Relaxed surfaces of CoPt2 (I41/amd)

Miller indices refer to the conventional cell with roughly a = 3.9 Å, c = 23.1 Å. A slab's termination, or an adsorbate's site, needn't be the most stable one. Unless it was free, the lattice is the bulk crystal's, which may come from another functional.

A (116) slab (16 Co and 32 Pt atoms, net moment 44.8 μB), relaxed in r2SCAN:
48
Lattice="5.4435 0 0 0 14.0907 0 0 0 20.9267" pbc="T T F"
Pt 0.737 6.578 7.139
Pt 4.707 13.623 7.139
Co 0.663 1.907 7.243
Pt 3.413 1.9 7.164
Pt 4.862 4.172 7.15
Co 2.078 4.255 7.194
Pt 3.428 6.638 7.169
Pt 2.031 8.945 7.164
Co 4.781 8.952 7.243
Pt 0.582 11.218 7.15
Co 3.366 11.3 7.194
Pt 2.016 13.683 7.169
Co 3.38 0.401 9.349
Pt 2.028 2.654 9.345
Co 4.748 2.685 9.3
Co 2.064 7.446 9.349
Co 0.695 9.73 9.3
Pt 3.416 9.7 9.345
Pt 0.668 0.368 9.393
Pt 3.425 5.018 9.363
Pt 0.699 5.079 9.399
Pt 4.776 7.413 9.393
Pt 2.019 12.063 9.363
Pt 4.745 12.124 9.399
Pt 4.776 1.105 11.534
Pt 0.699 3.44 11.528
Pt 0.668 8.15 11.534
Pt 4.745 10.485 11.528
Co 2.064 1.072 11.578
Pt 3.425 3.501 11.564
Co 4.748 5.834 11.627
Pt 2.028 5.864 11.582
Co 3.38 8.118 11.578
Pt 2.019 10.546 11.564
Co 0.695 12.879 11.627
Pt 3.416 12.909 11.582
Co 2.078 4.263 13.732
Co 0.663 6.611 13.683
Co 3.366 11.309 13.732
Co 4.781 13.656 13.683
Pt 0.737 1.94 13.787
Pt 3.428 1.88 13.758
Pt 4.862 4.346 13.776
Pt 3.413 6.619 13.763
Pt 2.016 8.926 13.758
Pt 4.707 8.986 13.787
Pt 0.582 11.391 13.776
Pt 2.031 13.664 13.763

A (116) slab with H2O added as an adsorbate (32 Co, 2 H, 1 O and 64 Pt atoms, net moment 89.3 μB), relaxed in r2SCAN with the first 48 atoms held:
99
Lattice="10.8871 0 0 0 14.0907 0 0 0 20.9267" pbc="T T F"
Pt 3.413 1.9 5.914
Pt 8.856 1.9 5.914
Pt 4.862 4.172 5.9
Pt 10.305 4.172 5.9
Co 2.078 4.255 5.944
Co 7.521 4.255 5.944
Pt 0.737 6.578 5.889
Pt 3.428 6.638 5.919
Pt 6.18 6.578 5.889
Pt 8.871 6.638 5.919
Pt 2.031 8.945 5.914
Pt 7.475 8.945 5.914
Pt 0.582 11.218 5.9
Pt 6.025 11.218 5.9
Co 3.366 11.3 5.944
Co 8.809 11.3 5.944
Pt 4.707 13.623 5.889
Pt 10.15 13.623 5.889
Pt 2.016 13.683 5.919
Pt 7.459 13.683 5.919
Co 0.663 1.907 5.993
Co 6.106 1.907 5.993
Co 4.781 8.952 5.993
Co 10.225 8.952 5.993
Pt 0.668 0.368 8.143
Co 3.38 0.401 8.099
Pt 6.111 0.368 8.143
Co 8.824 0.401 8.099
Pt 2.028 2.654 8.095
Co 4.748 2.685 8.05
Pt 7.471 2.654 8.095
Co 10.192 2.685 8.05
Pt 3.425 5.018 8.113
Pt 8.868 5.018 8.113
Pt 0.699 5.079 8.149
Pt 6.142 5.079 8.149
Co 2.064 7.446 8.099
Pt 4.776 7.413 8.143
Co 7.507 7.446 8.099
Pt 10.219 7.413 8.143
Co 0.695 9.73 8.05
Pt 3.416 9.7 8.095
Co 6.139 9.73 8.05
Pt 8.859 9.7 8.095
Pt 2.019 12.063 8.113
Pt 4.745 12.124 8.149
Pt 7.462 12.063 8.113
Pt 10.188 12.124 8.149
Co 2.057 1.06 10.315
Pt 4.763 1.102 10.28
Co 7.491 1.073 10.311
Pt 10.209 1.109 10.271
Pt 0.7 3.439 10.291
Pt 6.138 3.426 10.271
Pt 3.417 3.511 10.338
Pt 8.864 3.497 10.309
Pt 7.466 5.856 10.333
Pt 0.673 8.148 10.275
Co 3.409 8.135 10.335
Pt 6.131 8.149 10.274
Co 8.83 8.108 10.324
Pt 2.028 10.538 10.318
Pt 4.753 10.486 10.272
Pt 7.468 10.548 10.318
Pt 10.196 10.489 10.275
Pt 3.416 12.902 10.33
Pt 8.843 12.91 10.331
Pt 2.032 5.849 10.351
Co 4.744 5.844 10.367
Co 10.197 5.823 10.374
Co 0.686 12.879 10.372
Co 6.136 12.888 10.377
Co 0.638 6.617 12.422
Co 6.11 6.63 12.438
Co 4.77 13.664 12.445
Co 10.221 13.652 12.422
Pt 0.716 1.907 12.532
Pt 3.418 1.854 12.497
Pt 6.17 1.947 12.544
Pt 8.863 1.874 12.5
Co 7.52 4.248 12.473
Pt 10.278 4.336 12.526
Pt 4.891 4.362 12.513
Pt 3.44 6.628 12.503
Pt 8.847 6.618 12.511
Pt 2.011 8.921 12.511
Pt 7.463 8.928 12.506
Pt 4.702 8.991 12.533
Pt 10.149 8.981 12.529
Co 3.365 11.301 12.469
Co 8.806 11.323 12.49
Pt 0.578 11.377 12.529
Pt 6.022 11.396 12.522
Pt 2.025 13.651 12.51
Pt 7.455 13.664 12.512
Co 2.069 4.285 12.602
O 2.175 4.207 14.729
H 3.119 4.223 14.941
H 1.866 3.317 14.955

A (116) slab with NH3 added as an adsorbate (32 Co, 3 H, 1 N and 64 Pt atoms, net moment 89.2 μB), relaxed in r2SCAN with the first 48 atoms held:
100
Lattice="10.8871 0 0 0 14.0907 0 0 0 20.9267" pbc="T T F"
Pt 3.413 1.9 5.914
Pt 8.856 1.9 5.914
Pt 4.862 4.172 5.9
Pt 10.305 4.172 5.9
Co 2.078 4.255 5.944
Co 7.521 4.255 5.944
Pt 0.737 6.578 5.889
Pt 3.428 6.638 5.919
Pt 6.18 6.578 5.889
Pt 8.871 6.638 5.919
Pt 2.031 8.945 5.914
Pt 7.475 8.945 5.914
Pt 0.582 11.218 5.9
Pt 6.025 11.218 5.9
Co 3.366 11.3 5.944
Co 8.809 11.3 5.944
Pt 4.707 13.623 5.889
Pt 10.15 13.623 5.889
Pt 2.016 13.683 5.919
Pt 7.459 13.683 5.919
Co 0.663 1.907 5.993
Co 6.106 1.907 5.993
Co 4.781 8.952 5.993
Co 10.225 8.952 5.993
Pt 0.668 0.368 8.143
Co 3.38 0.401 8.099
Pt 6.111 0.368 8.143
Co 8.824 0.401 8.099
Pt 2.028 2.654 8.095
Co 4.748 2.685 8.05
Pt 7.471 2.654 8.095
Co 10.192 2.685 8.05
Pt 3.425 5.018 8.113
Pt 8.868 5.018 8.113
Pt 0.699 5.079 8.149
Pt 6.142 5.079 8.149
Co 2.064 7.446 8.099
Pt 4.776 7.413 8.143
Co 7.507 7.446 8.099
Pt 10.219 7.413 8.143
Co 0.695 9.73 8.05
Pt 3.416 9.7 8.095
Co 6.139 9.73 8.05
Pt 8.859 9.7 8.095
Pt 2.019 12.063 8.113
Pt 4.745 12.124 8.149
Pt 7.462 12.063 8.113
Pt 10.188 12.124 8.149
Co 2.054 1.076 10.303
Pt 4.764 1.106 10.275
Co 7.508 1.06 10.322
Pt 10.21 1.104 10.285
Pt 0.695 3.433 10.277
Pt 6.136 3.44 10.275
Pt 3.42 3.499 10.314
Pt 8.865 3.501 10.316
Pt 2.022 5.857 10.331
Pt 7.485 5.861 10.332
Pt 0.679 8.149 10.28
Co 3.382 8.107 10.321
Co 8.838 8.121 10.308
Pt 6.123 8.153 10.27
Pt 4.743 10.488 10.294
Pt 7.466 10.541 10.307
Pt 10.194 10.474 10.27
Pt 2.031 10.554 10.344
Pt 8.864 12.905 10.33
Co 4.756 5.825 10.373
Co 10.191 5.846 10.377
Co 0.696 12.891 10.364
Pt 3.404 12.895 10.355
Co 6.134 12.872 10.369
Co 0.668 6.617 12.444
Co 6.103 6.61 12.42
Co 4.802 13.666 12.408
Pt 3.425 1.875 12.503
Pt 6.174 1.934 12.529
Pt 8.863 1.886 12.508
Co 2.075 4.252 12.469
Pt 4.864 4.335 12.533
Co 7.52 4.276 12.49
Pt 10.302 4.355 12.524
Pt 3.409 6.601 12.51
Pt 8.866 6.621 12.512
Pt 2.024 8.902 12.496
Pt 4.728 8.941 12.522
Pt 7.467 8.924 12.499
Pt 10.16 8.99 12.542
Co 8.804 11.293 12.468
Pt 0.538 11.414 12.51
Pt 6.059 11.385 12.525
Pt 1.981 13.689 12.498
Pt 7.482 13.667 12.512
Co 10.208 13.68 12.452
Pt 0.728 1.966 12.551
Co 3.37 11.336 12.635
N 3.301 11.305 14.713
H 2.337 11.333 15.03
H 3.724 10.449 15.056
H 3.793 12.089 15.128

A (116) slab with NH3 added as an adsorbate (32 Co, 3 H, 1 N and 64 Pt atoms, net moment 89.2 μB), relaxed in r2SCAN with the first 48 atoms held:
100
Lattice="10.8871 0 0 0 14.0907 0 0 0 20.9267" pbc="T T F"
Pt 3.413 1.9 5.914
Pt 8.856 1.9 5.914
Pt 4.862 4.172 5.9
Pt 10.305 4.172 5.9
Co 2.078 4.255 5.944
Co 7.521 4.255 5.944
Pt 0.737 6.578 5.889
Pt 3.428 6.638 5.919
Pt 6.18 6.578 5.889
Pt 8.871 6.638 5.919
Pt 2.031 8.945 5.914
Pt 7.475 8.945 5.914
Pt 0.582 11.218 5.9
Pt 6.025 11.218 5.9
Co 3.366 11.3 5.944
Co 8.809 11.3 5.944
Pt 4.707 13.623 5.889
Pt 10.15 13.623 5.889
Pt 2.016 13.683 5.919
Pt 7.459 13.683 5.919
Co 0.663 1.907 5.993
Co 6.106 1.907 5.993
Co 4.781 8.952 5.993
Co 10.225 8.952 5.993
Pt 0.668 0.368 8.143
Co 3.38 0.401 8.099
Pt 6.111 0.368 8.143
Co 8.824 0.401 8.099
Pt 2.028 2.654 8.095
Co 4.748 2.685 8.05
Pt 7.471 2.654 8.095
Co 10.192 2.685 8.05
Pt 3.425 5.018 8.113
Pt 8.868 5.018 8.113
Pt 0.699 5.079 8.149
Pt 6.142 5.079 8.149
Co 2.064 7.446 8.099
Pt 4.776 7.413 8.143
Co 7.507 7.446 8.099
Pt 10.219 7.413 8.143
Co 0.695 9.73 8.05
Pt 3.416 9.7 8.095
Co 6.139 9.73 8.05
Pt 8.859 9.7 8.095
Pt 2.019 12.063 8.113
Pt 4.745 12.124 8.149
Pt 7.462 12.063 8.113
Pt 10.188 12.124 8.149
Co 2.053 1.073 10.308
Pt 4.77 1.107 10.279
Co 7.501 1.061 10.32
Pt 10.208 1.106 10.281
Pt 0.701 3.428 10.278
Pt 6.141 3.438 10.278
Pt 3.425 3.502 10.313
Pt 8.87 3.504 10.315
Pt 2.022 5.857 10.334
Pt 7.48 5.856 10.332
Co 3.388 8.108 10.325
Pt 6.113 8.142 10.278
Co 8.856 8.136 10.334
Pt 0.687 8.159 10.27
Pt 4.755 10.485 10.271
Pt 7.478 10.525 10.307
Pt 10.221 10.519 10.303
Pt 2.026 10.561 10.348
Pt 3.403 12.911 10.329
Pt 8.853 12.906 10.326
Co 4.754 5.82 10.377
Co 10.19 5.841 10.376
Co 0.693 12.876 10.376
Co 6.134 12.877 10.369
Co 0.661 6.611 12.433
Co 6.096 6.596 12.424
Co 8.775 11.284 12.441
Co 4.784 13.643 12.425
Co 10.222 13.673 12.412
Pt 0.73 1.941 12.549
Pt 3.425 1.871 12.501
Pt 6.177 1.927 12.534
Pt 8.867 1.868 12.504
Co 2.076 4.247 12.471
Pt 4.858 4.326 12.537
Co 7.519 4.251 12.493
Pt 10.308 4.341 12.523
Pt 3.418 6.601 12.511
Pt 8.85 6.591 12.518
Pt 2.029 8.89 12.505
Pt 7.454 8.908 12.511
Pt 10.136 8.939 12.524
Pt 4.708 8.974 12.532
Co 3.413 11.322 12.465
Pt 6.043 11.371 12.527
Pt 2.023 13.672 12.507
Pt 7.473 13.656 12.515
Pt 0.578 11.344 12.614
N 0.664 11.427 14.783
H 1.295 10.7 15.103
H 1.009 12.326 15.102
H 10.638 11.259 15.187
